Relaxed structures from a DFT study of Ni substituting for Si at the coincidence interface of Si-terminated NiSi2(111) with Ta-terminated WC-type TaN(0001)

They can include metastable forms and reference structures, such as a clean host or a free molecule. Learned potentials proposed many of the starting structures, and made any amorphous part.

A periodic cell (N36Ni36Si69Ta48), relaxed in r2SCAN with the first 45 atoms held:
189
Lattice="9.52 3.2978 0 -7.616 6.5957 0 0 0 26.9676" pbc="T T T"
Si 3.81 4.396 0.139
N -1.902 5.495 21.661
N 4.791 1.666 21.769
N 1.925 2.19 21.811
N -0.964 2.732 21.757
N 6.663 3.867 21.811
N 0.955 4.912 21.769
N -4.764 6.065 21.757
N -7.614 6.595 21.839
N 5.684 6.611 21.769
N 2.842 7.132 21.811
N 0.023 7.69 21.757
N 3.81 4.396 21.869
Ta -2.245 3.911 23.131
Ta -0.358 5.991 23.131
Ta -3.103 6.585 23.131
Ta 6.404 2.234 23.228
Ta 0.64 3.231 23.228
Ta 4.386 7.724 23.228
Ta -1.256 1.156 23.312
Ta -5.983 7.106 23.312
Ta 1.533 8.225 23.312
Ta 3.572 2.708 23.351
Ta 5.392 5.034 23.351
Ta 2.467 5.447 23.351
Si -1.953 3.098 25.421
Si 5.538 3.337 25.393
Si 2.029 3.43 25.393
Si 3.864 6.422 25.393
Si -7.614 6.595 25.382
Si -3.953 6.738 25.421
Si 0.2 6.65 25.421
Ni -1.902 5.495 25.767
Ni 0.037 2.178 26.053
Ni -5.744 5.476 26.053
Ni 0.002 8.833 26.053
Ni 3.757 2.24 26.371
Ni 5.704 5.428 26.371
Ni 1.97 5.52 26.371
Si -3.798 4.416 26.811
Si -0.019 4.393 26.811
Si -1.889 7.677 26.811
Si 1.878 1.098 26.934
Si 7.633 4.372 26.934
Si 1.92 7.719 26.934
Si -1.907 5.511 1.308
Si -0.006 2.211 1.444
Si -5.718 5.517 1.447
Si 0.001 8.812 1.446
Si 3.796 2.236 1.638
Si 1.919 5.516 1.636
Si 5.694 5.502 1.636
Ni -0.048 4.397 2.243
Ni -1.867 7.685 2.248
Ni 1.861 1.098 2.313
Ni 7.646 4.4 2.316
Ni -3.807 4.467 2.254
Ni 1.899 7.762 2.319
Ni 3.8 4.422 2.467
Si -1.928 3.324 3.072
Si 1.867 3.313 3.092
Si 5.728 3.301 3.085
Si -3.802 6.644 3.071
Si 0.008 6.596 3.07
Si 3.809 6.652 3.095
Si -0.007 0.031 3.15
Si -0.036 4.418 4.606
Si -3.815 4.483 4.617
Si -1.875 7.719 4.609
Si 1.879 1.135 4.651
Si 3.794 4.448 4.727
Si 7.618 4.44 4.655
Si 1.894 7.762 4.66
Ni -1.949 3.347 5.419
Ni 1.872 3.338 5.419
Ni 5.71 3.327 5.407
Ni 0.024 6.599 5.413
Ni -3.799 6.694 5.412
Ni 3.803 6.67 5.424
Ni -0.016 0.061 5.512
Si -0.029 2.289 6.241
Si 5.688 5.536 6.222
Si -5.685 5.562 6.204
Si -1.917 5.557 6.221
Si -0.031 8.806 6.195
Si 3.793 2.279 6.256
Si 1.916 5.532 6.255
Si -0.018 0.084 7.821
Si -1.933 3.403 7.786
Si 1.887 3.388 7.779
Si 5.674 3.351 7.762
Si -0.019 6.615 7.781
Si -3.8 6.703 7.78
Si 3.812 6.661 7.781
Ni -5.676 5.559 8.497
Ni -1.937 5.592 8.518
Ni 5.678 5.553 8.54
Ni -0.085 8.818 8.475
Ni 3.791 2.325 8.599
Ni -0.008 2.356 8.556
Ni 1.924 5.536 8.598
Si 7.62 4.462 9.194
Si 1.871 7.771 9.2
Si 1.889 1.176 9.273
Si -3.744 4.474 9.456
Si 3.806 4.48 9.508
Si -0.091 4.579 9.517
Si -2.006 7.708 9.528
Si -5.717 5.516 10.796
Si -0.086 8.842 10.773
Si 0.13 2.469 10.945
Si 5.755 5.55 10.888
Si 3.696 2.363 11.036
Si 1.919 5.453 11.031
Ni 7.739 4.4 11.398
Ni 1.866 7.809 11.413
Ni 1.806 1.081 11.507
Ni -3.86 4.353 11.815
Ni -0.052 4.649 11.909
Ni 3.963 4.578 11.933
Ni -2.052 7.889 11.909
Ni 1.935 3.346 12.346
Si -0.013 0.019 12.378
Si -1.766 3.056 12.358
Si -4.18 6.606 12.412
Si 3.601 6.779 12.444
Si 0.083 7.012 12.404
Si 5.913 3.501 12.459
Si -1.987 5.585 12.48
Ta 3.526 2.747 14.448
Ta 8.182 4.386 14.427
Ta 1.62 8.187 14.43
Ta 1.609 0.582 14.467
Ta 0.618 3.278 14.496
Ta 2.546 5.42 14.476
Ta -2.284 3.86 14.624
Ta -5.034 4.431 14.598
Ta 5.353 4.966 14.555
Ta -0.307 5.964 14.624
Ta -3.125 6.631 14.641
Ta -1.243 8.733 14.577
N 1.903 9.882 15.915
N 4.778 1.663 16.042
N 1.915 2.206 15.957
N -0.971 2.723 15.996
N 6.646 3.834 15.976
N 3.804 4.375 15.98
N 0.967 4.896 16.011
N -4.758 6.072 16.027
N 2.876 7.124 15.972
N 0.034 7.665 16.009
N -1.896 5.49 16.078
N 5.697 6.582 16.061
Ta 1.582 0.549 17.42
Ta 3.492 2.744 17.434
Ta 0.637 3.276 17.428
Ta 8.252 4.382 17.414
Ta 2.545 5.484 17.434
Ta 1.598 8.237 17.416
Ta -1.257 8.79 17.45
Ta -2.221 3.831 17.463
Ta 5.393 4.934 17.454
Ta -0.301 6.035 17.46
Ta -3.171 6.598 17.47
Ta 4.438 7.692 17.457
N 4.763 1.66 18.895
N 1.911 2.189 18.889
N -0.946 2.726 18.883
N 6.669 3.847 18.896
N 3.807 4.389 18.904
N 0.97 4.929 18.887
N -1.898 5.489 18.885
N -4.772 6.048 18.892
N 5.701 6.582 18.9
N 2.851 7.136 18.893
N 0.017 7.697 18.887
N 1.906 9.888 18.883
Ta 6.358 2.207 20.345
Ta 0.644 3.28 20.339
Ta -2.226 3.834 20.313
Ta -0.301 6.039 20.311
Ta -3.175 6.604 20.314
Ta 4.43 7.693 20.347
Ta 1.585 0.55 20.355
Ta 3.497 2.751 20.372
Ta 8.252 4.389 20.354
Ta 5.388 4.944 20.376
Ta 2.544 5.485 20.371
Ta 1.594 8.242 20.355

A periodic cell (N36Ni36Si69Ta48), relaxed in r2SCAN with the first 45 atoms held:
189
Lattice="9.52 3.2978 0 -7.616 6.5957 0 0 0 26.9676" pbc="T T T"
Si 3.81 4.396 0.139
N -1.902 5.495 21.661
N 4.791 1.666 21.769
N 1.925 2.19 21.811
N -0.964 2.732 21.757
N 6.663 3.867 21.811
N 0.955 4.912 21.769
N -4.764 6.065 21.757
N -7.614 6.595 21.839
N 5.684 6.611 21.769
N 2.842 7.132 21.811
N 0.023 7.69 21.757
N 3.81 4.396 21.869
Ta -2.245 3.911 23.131
Ta -0.358 5.991 23.131
Ta -3.103 6.585 23.131
Ta 6.404 2.234 23.228
Ta 0.64 3.231 23.228
Ta 4.386 7.724 23.228
Ta -1.256 1.156 23.312
Ta -5.983 7.106 23.312
Ta 1.533 8.225 23.312
Ta 3.572 2.708 23.351
Ta 5.392 5.034 23.351
Ta 2.467 5.447 23.351
Si -1.953 3.098 25.421
Si 5.538 3.337 25.393
Si 2.029 3.43 25.393
Si 3.864 6.422 25.393
Si -7.614 6.595 25.382
Si -3.953 6.738 25.421
Si 0.2 6.65 25.421
Ni -1.902 5.495 25.767
Ni 0.037 2.178 26.053
Ni -5.744 5.476 26.053
Ni 0.002 8.833 26.053
Ni 3.757 2.24 26.371
Ni 5.704 5.428 26.371
Ni 1.97 5.52 26.371
Si -3.798 4.416 26.811
Si -0.019 4.393 26.811
Si -1.889 7.677 26.811
Si 1.878 1.098 26.934
Si 7.633 4.372 26.934
Si 1.92 7.719 26.934
Si -1.903 5.497 1.302
Si 0.002 2.197 1.442
Si -5.713 5.497 1.443
Si 0.003 8.796 1.442
Si 3.801 2.217 1.633
Si 1.925 5.495 1.634
Si 5.701 5.481 1.633
Ni -3.799 4.445 2.243
Ni -0.044 4.38 2.245
Ni -1.864 7.666 2.244
Ni 1.871 1.074 2.309
Ni 7.658 4.381 2.307
Ni 1.9 7.738 2.309
Ni 3.81 4.398 2.465
Si 0.002 0.001 3.14
Si -1.924 3.3 3.067
Si 1.874 3.286 3.081
Si 5.742 3.278 3.079
Si -3.794 6.615 3.066
Si 0.012 6.577 3.067
Si 3.815 6.631 3.081
Si 1.893 1.085 4.644
Si -3.805 4.437 4.604
Si -0.031 4.38 4.605
Si 7.64 4.396 4.642
Si -1.869 7.678 4.604
Si 1.899 7.716 4.645
Si 3.81 4.399 4.721
Ni -1.944 3.296 5.412
Ni 1.879 3.283 5.4
Ni 5.743 3.285 5.397
Ni -3.787 6.636 5.411
Ni 0.025 6.563 5.412
Ni 3.809 6.63 5.4
Ni 0.001 0.002 5.496
Si -0.026 2.227 6.21
Si 3.819 2.226 6.212
Si -5.673 5.512 6.209
Si -1.902 5.498 6.219
Si 1.924 5.48 6.213
Si 5.689 5.493 6.213
Si -0.006 8.76 6.21
Si 1.89 3.296 7.748
Si 5.725 3.29 7.746
Si 3.814 6.614 7.749
Si 0.001 0.002 7.805
Si -1.944 3.327 7.781
Si -0.002 6.548 7.782
Si -3.762 6.621 7.781
Ni -0.019 2.252 8.516
Ni 3.841 2.254 8.532
Ni 1.936 5.447 8.532
Ni -5.655 5.493 8.515
Ni -1.903 5.498 8.515
Ni 5.653 5.5 8.533
Ni -0.035 8.752 8.516
Si 1.916 1.114 9.185
Si 7.602 4.402 9.184
Si 1.91 7.685 9.182
Si 3.808 4.4 9.443
Si -3.744 4.437 9.488
Si -0.065 4.435 9.487
Si -1.904 7.622 9.489
Si -0.009 2.143 10.894
Si 3.853 2.24 10.889
Si 1.911 5.44 10.89
Si -5.758 5.534 10.893
Si 5.655 5.52 10.89
Si 0.048 8.816 10.892
Ni 1.936 1.172 11.381
Ni 7.538 4.388 11.38
Ni 1.944 7.638 11.378
Ni -3.827 4.317 11.851
Ni 0.075 4.426 11.85
Ni 3.805 4.402 11.914
Ni -1.971 7.75 11.854
Ni 0 0.005 12.428
Si -1.735 3.012 12.371
Si 1.919 3.195 12.408
Si 5.793 3.367 12.408
Si -4.144 6.587 12.375
Si 3.698 6.643 12.411
Si 0.158 6.891 12.373
Si -1.905 5.498 12.483
Ta 1.599 0.582 14.43
Ta 8.217 4.388 14.43
Ta 1.612 8.216 14.428
Ta 3.514 2.768 14.511
Ta 5.367 4.954 14.514
Ta 2.547 5.464 14.514
Ta 0.598 3.31 14.583
Ta -2.274 3.861 14.624
Ta -5.044 4.422 14.584
Ta -0.302 5.99 14.624
Ta -3.132 6.634 14.625
Ta -1.261 8.754 14.582
N -7.614 6.594 15.904
N 4.772 1.67 16.043
N 1.911 2.216 15.979
N -0.975 2.731 16.019
N 6.647 3.841 15.98
N 3.81 4.395 15.994
N 0.969 4.926 16.044
N -4.76 6.074 16.02
N 5.69 6.591 16.044
N 2.872 7.13 15.979
N 0.028 7.68 16.018
N -1.902 5.496 16.073
Ta 1.584 0.555 17.415
Ta 3.49 2.751 17.448
Ta 8.25 4.389 17.415
Ta 5.394 4.941 17.449
Ta 2.545 5.495 17.449
Ta 1.596 8.244 17.414
Ta 0.635 3.287 17.451
Ta -2.224 3.838 17.465
Ta -5.083 4.402 17.451
Ta -0.306 6.045 17.464
Ta -3.176 6.603 17.465
Ta -1.259 8.796 17.451
N 4.762 1.664 18.898
N 1.91 2.193 18.897
N -0.949 2.731 18.891
N 6.668 3.852 18.897
N 3.81 4.396 18.909
N 0.967 4.937 18.898
N -1.902 5.495 18.885
N -4.773 6.052 18.891
N -7.614 6.595 18.883
N 5.7 6.587 18.898
N 2.852 7.143 18.897
N 0.015 7.703 18.89
Ta 6.358 2.21 20.346
Ta 0.643 3.283 20.346
Ta -2.227 3.836 20.314
Ta -0.303 6.043 20.314
Ta -3.176 6.606 20.314
Ta 4.429 7.695 20.346
Ta 1.585 0.552 20.355
Ta 3.497 2.754 20.375
Ta 8.251 4.391 20.355
Ta 5.389 4.947 20.375
Ta 2.544 5.488 20.375
Ta 1.594 8.245 20.355

A periodic cell (N36Ni36Si69Ta48), relaxed in r2SCAN with the first 45 atoms held:
189
Lattice="9.52 3.2978 0 -7.616 6.5957 0 0 0 26.9676" pbc="T T T"
Si 3.81 4.396 0.139
N -1.902 5.495 21.661
N 4.791 1.666 21.769
N 1.925 2.19 21.811
N -0.964 2.732 21.757
N 6.663 3.867 21.811
N 0.955 4.912 21.769
N -4.764 6.065 21.757
N -7.614 6.595 21.839
N 5.684 6.611 21.769
N 2.842 7.132 21.811
N 0.023 7.69 21.757
N 3.81 4.396 21.869
Ta -2.245 3.911 23.131
Ta -0.358 5.991 23.131
Ta -3.103 6.585 23.131
Ta 6.404 2.234 23.228
Ta 0.64 3.231 23.228
Ta 4.386 7.724 23.228
Ta -1.256 1.156 23.312
Ta -5.983 7.106 23.312
Ta 1.533 8.225 23.312
Ta 3.572 2.708 23.351
Ta 5.392 5.034 23.351
Ta 2.467 5.447 23.351
Si -1.953 3.098 25.421
Si 5.538 3.337 25.393
Si 2.029 3.43 25.393
Si 3.864 6.422 25.393
Si -7.614 6.595 25.382
Si -3.953 6.738 25.421
Si 0.2 6.65 25.421
Ni -1.902 5.495 25.767
Ni 0.037 2.178 26.053
Ni -5.744 5.476 26.053
Ni 0.002 8.833 26.053
Ni 3.757 2.24 26.371
Ni 5.704 5.428 26.371
Ni 1.97 5.52 26.371
Si -3.798 4.416 26.811
Si -0.019 4.393 26.811
Si -1.889 7.677 26.811
Si 1.878 1.098 26.934
Si 7.633 4.372 26.934
Si 1.92 7.719 26.934
Si -1.936 5.508 1.306
Si -0.033 2.21 1.448
Si -5.753 5.516 1.449
Si -0.031 8.805 1.444
Si 3.763 2.231 1.638
Si 1.885 5.505 1.632
Si 5.659 5.498 1.635
Ni -3.849 4.464 2.247
Ni -1.902 7.678 2.247
Ni 1.828 1.097 2.323
Ni -0.086 4.397 2.253
Ni 7.611 4.395 2.307
Ni 1.857 7.746 2.312
Ni 3.765 4.414 2.465
Si -1.977 3.318 3.062
Si 1.827 3.312 3.098
Si 5.69 3.292 3.082
Si 9.469 3.314 3.132
Si -3.838 6.635 3.073
Si -0.037 6.594 3.086
Si 3.763 6.643 3.091
Si -0.113 4.412 4.618
Si 7.545 4.424 4.642
Si -3.895 4.471 4.61
Si -1.948 7.706 4.613
Si 1.806 1.124 4.664
Si 3.719 4.43 4.727
Si 1.813 7.737 4.654
Ni -2.04 3.33 5.395
Ni 1.792 3.329 5.428
Ni 5.64 3.313 5.399
Ni -0.064 6.593 5.443
Ni 3.717 6.65 5.418
Ni -3.87 6.674 5.421
Ni 9.421 3.327 5.474
Si -0.124 2.255 6.199
Si 3.716 2.264 6.244
Si -5.775 5.549 6.182
Si -1.997 5.529 6.235
Si 5.599 5.517 6.219
Si -0.111 8.804 6.221
Si 1.823 5.518 6.263
Si 5.58 3.344 7.76
Si -2.059 3.355 7.77
Si 1.747 3.358 7.808
Si 9.38 3.368 7.798
Si -0.137 6.593 7.83
Si 3.688 6.646 7.763
Si -3.897 6.676 7.794
Ni -0.154 2.282 8.466
Ni -5.786 5.546 8.453
Ni -2.034 5.537 8.54
Ni 5.525 5.526 8.54
Ni -0.187 8.833 8.513
Ni 3.688 2.293 8.576
Ni 1.796 5.529 8.601
Si 1.777 7.787 9.182
Si 1.714 1.177 9.255
Si 7.492 4.526 9.328
Si -3.872 4.452 9.427
Si 3.683 4.473 9.457
Si -2.065 7.671 9.469
Si -0.201 4.42 9.582
Si -5.849 5.624 10.742
Si -0.225 8.934 10.803
Si 3.639 2.301 10.907
Si 1.782 5.609 10.941
Si 5.608 5.646 10.918
Ni -1.864 3.683 11.139
Ni 1.746 7.898 11.395
Ni 1.65 1.227 11.489
Ni 7.445 4.476 11.601
Ni -4.114 4.472 11.752
Ni 3.719 4.536 11.87
Ni -2.164 7.819 11.869
Ni 0.154 4.753 12.251
Si -0.362 2.454 12.35
Si 1.915 3.29 12.445
Si 9.421 3.316 12.38
Si 5.625 3.401 12.409
Si -2.041 5.552 12.404
Si -4.305 6.689 12.393
Si 3.475 6.8 12.417
Si -0.01 7.103 12.45
Ta 1.632 8.204 14.433
Ta 1.628 0.587 14.473
Ta 3.549 2.761 14.513
Ta -2.216 3.824 14.458
Ta 8.25 4.379 14.518
Ta 5.418 4.95 14.506
Ta 2.552 5.44 14.507
Ta 0.621 3.283 14.64
Ta -5.004 4.419 14.553
Ta -0.303 5.978 14.639
Ta -3.121 6.631 14.607
Ta -1.246 8.746 14.561
N -7.594 6.583 15.949
N 1.946 2.204 16.004
N -0.956 2.72 16.014
N -3.784 3.296 15.994
N 6.661 3.835 15.987
N 3.83 4.395 15.99
N -1.898 5.463 16.028
N -4.745 6.073 15.998
N 2.894 7.122 15.955
N 0.044 7.678 16.007
N -2.82 8.255 16.035
N 0.981 4.937 16.054
Ta -2.212 3.833 17.431
Ta -5.064 4.394 17.433
Ta 8.264 4.383 17.436
Ta 5.41 4.942 17.439
Ta 2.562 5.493 17.447
Ta -6.014 7.141 17.431
Ta 1.612 8.239 17.42
Ta -1.245 8.79 17.449
Ta 3.51 2.748 17.45
Ta 0.653 3.286 17.467
Ta -0.295 6.038 17.461
Ta -3.159 6.593 17.452
N 4.774 1.658 18.893
N 1.924 2.189 18.902
N -0.943 2.732 18.888
N 6.676 3.849 18.897
N 3.822 4.395 18.906
N 0.979 4.937 18.899
N -1.894 5.487 18.873
N -4.759 6.045 18.884
N -7.603 6.589 18.89
N 5.714 6.587 18.883
N 2.865 7.14 18.891
N 0.025 7.699 18.887
Ta 6.363 2.207 20.345
Ta 0.648 3.281 20.349
Ta -2.222 3.835 20.307
Ta -0.298 6.041 20.312
Ta -3.17 6.603 20.31
Ta 4.437 7.693 20.34
Ta 3.504 2.752 20.376
Ta 8.256 4.39 20.36
Ta 5.395 4.946 20.373
Ta 2.55 5.487 20.375
Ta -6.024 7.145 20.359
Ta 1.6 8.242 20.357

A periodic cell (N36Ni35Si70Ta48), relaxed in r2SCAN with the first 45 atoms held:
189
Lattice="9.52 3.2978 0 -7.616 6.5957 0 0 0 26.9676" pbc="T T T"
Si 3.81 4.396 0.139
N -1.902 5.495 21.661
N 4.791 1.666 21.769
N 1.925 2.19 21.811
N -0.964 2.732 21.757
N 6.663 3.867 21.811
N 0.955 4.912 21.769
N -4.764 6.065 21.757
N -7.614 6.595 21.839
N 5.684 6.611 21.769
N 2.842 7.132 21.811
N 0.023 7.69 21.757
N 3.81 4.396 21.869
Ta -2.245 3.911 23.131
Ta -0.358 5.991 23.131
Ta -3.103 6.585 23.131
Ta 6.404 2.234 23.228
Ta 0.64 3.231 23.228
Ta 4.386 7.724 23.228
Ta -1.256 1.156 23.312
Ta -5.983 7.106 23.312
Ta 1.533 8.225 23.312
Ta 3.572 2.708 23.351
Ta 5.392 5.034 23.351
Ta 2.467 5.447 23.351
Si -1.953 3.098 25.421
Si 5.538 3.337 25.393
Si 2.029 3.43 25.393
Si 3.864 6.422 25.393
Si -7.614 6.595 25.382
Si -3.953 6.738 25.421
Si 0.2 6.65 25.421
Ni -1.902 5.495 25.767
Ni 0.037 2.178 26.053
Ni -5.744 5.476 26.053
Ni 0.002 8.833 26.053
Ni 3.757 2.24 26.371
Ni 5.704 5.428 26.371
Ni 1.97 5.52 26.371
Si -3.798 4.416 26.811
Si -0.019 4.393 26.811
Si -1.889 7.677 26.811
Si 1.878 1.098 26.934
Si 7.633 4.372 26.934
Si 1.92 7.719 26.934
Si -1.946 5.508 1.3
Si -0.049 2.21 1.436
Si -5.762 5.515 1.438
Si -0.04 8.801 1.435
Si 3.751 2.229 1.631
Si 1.876 5.501 1.624
Si 5.646 5.496 1.627
Ni -0.099 4.396 2.241
Ni -3.863 4.461 2.235
Ni -1.914 7.679 2.238
Ni 1.807 1.098 2.297
Ni 7.594 4.389 2.292
Ni 1.852 7.741 2.29
Ni 3.755 4.411 2.455
Si -1.991 3.311 3.035
Si -3.861 6.635 3.036
Si 1.814 3.31 3.073
Si 5.675 3.289 3.071
Si 9.452 3.305 3.098
Si -0.045 6.594 3.056
Si 3.749 6.638 3.08
Si 1.767 1.12 4.622
Si -0.139 4.408 4.595
Si 7.514 4.413 4.615
Si -3.929 4.465 4.588
Si -1.978 7.701 4.59
Si 1.795 7.725 4.621
Si 3.694 4.419 4.709
Ni -2.072 3.318 5.361
Ni 1.766 3.318 5.391
Ni 5.614 3.303 5.393
Ni 9.388 3.31 5.425
Ni -0.083 6.595 5.399
Ni 3.689 6.633 5.407
Ni -3.921 6.679 5.363
Si -0.15 2.231 6.131
Si -5.811 5.541 6.136
Si -2.039 5.535 6.132
Si 3.683 2.253 6.211
Si 1.785 5.501 6.238
Si 5.569 5.505 6.201
Si -0.134 8.794 6.191
Si -2.103 3.346 7.707
Si 5.545 3.316 7.748
Si 9.342 3.33 7.742
Si 3.638 6.617 7.747
Si -3.973 6.681 7.726
Si 1.716 3.32 7.752
Si -0.184 6.605 7.765
Ni -0.197 2.233 8.38
Ni -5.849 5.527 8.403
Ni -2.109 5.564 8.392
Ni 3.644 2.275 8.547
Ni 5.492 5.503 8.53
Ni -0.214 8.814 8.491
Ni 1.719 5.486 8.59
Si 1.671 1.153 9.228
Si 1.737 7.747 9.16
Si -0.319 4.372 9.332
Si -3.937 4.455 9.3
Si 7.468 4.469 9.26
Si 3.613 4.438 9.436
Si -2.089 7.654 9.408
Si -5.817 5.581 10.702
Si -0.175 8.948 10.78
Si 3.643 2.26 10.886
Si 5.494 5.568 10.874
Si 1.711 5.536 10.959
Si -1.743 3.642 11.161
Ni 1.79 7.841 11.373
Ni 1.652 1.172 11.475
Ni 7.474 4.579 11.548
Ni -3.945 4.43 11.63
Ni -2.077 7.846 11.777
Ni 3.688 4.485 11.856
Si 5.672 3.422 12.408
Ni 0.073 4.665 12.357
Si -4.295 6.645 12.393
Si 3.562 6.765 12.389
Si 0.038 7.064 12.446
Si 1.787 9.836 12.374
Si -0.228 2.317 12.462
Si 1.943 3.244 12.486
Si -2.037 5.637 12.492
Ta 1.64 8.197 14.444
Ta 1.631 0.585 14.467
Ta 3.56 2.768 14.548
Ta -2.197 3.824 14.509
Ta -4.987 4.415 14.549
Ta 8.259 4.367 14.534
Ta 5.421 4.954 14.526
Ta 2.568 5.444 14.518
Ta -3.128 6.646 14.628
Ta -1.244 8.75 14.567
Ta 0.631 3.285 14.682
Ta -0.296 5.989 14.664
N 1.954 2.2 16.021
N -0.951 2.72 16.038
N -3.778 3.292 16.012
N 6.666 3.832 16.001
N 3.837 4.399 16.01
N -1.894 5.467 16.048
N -4.745 6.076 16.003
N -7.585 6.582 15.962
N 2.905 7.124 15.962
N 0.051 7.684 16.02
N 4.798 1.667 16.054
N 0.993 4.943 16.071
Ta -1.251 1.084 17.448
Ta -2.208 3.835 17.447
Ta -5.059 4.396 17.439
Ta -6.01 7.142 17.439
Ta 1.619 8.241 17.428
Ta 3.514 2.75 17.465
Ta 0.658 3.288 17.485
Ta 5.415 4.943 17.451
Ta 2.568 5.496 17.457
Ta -0.29 6.041 17.474
Ta -3.155 6.595 17.464
Ta -1.24 8.791 17.459
N 4.778 1.659 18.902
N 1.927 2.189 18.911
N -0.94 2.731 18.898
N 6.679 3.849 18.905
N 3.826 4.397 18.916
N 0.982 4.939 18.908
N -1.891 5.489 18.883
N -4.757 6.045 18.89
N -7.6 6.589 18.898
N 5.716 6.588 18.892
N 2.869 7.142 18.898
N 0.029 7.7 18.895
Ta -2.221 3.836 20.313
Ta -0.296 6.042 20.318
Ta -3.168 6.604 20.314
Ta 4.438 7.694 20.344
Ta 6.365 2.208 20.35
Ta 3.506 2.753 20.382
Ta 0.65 3.282 20.355
Ta 8.258 4.389 20.365
Ta 5.396 4.947 20.378
Ta 2.552 5.488 20.381
Ta -6.023 7.146 20.363
Ta 1.602 8.242 20.361
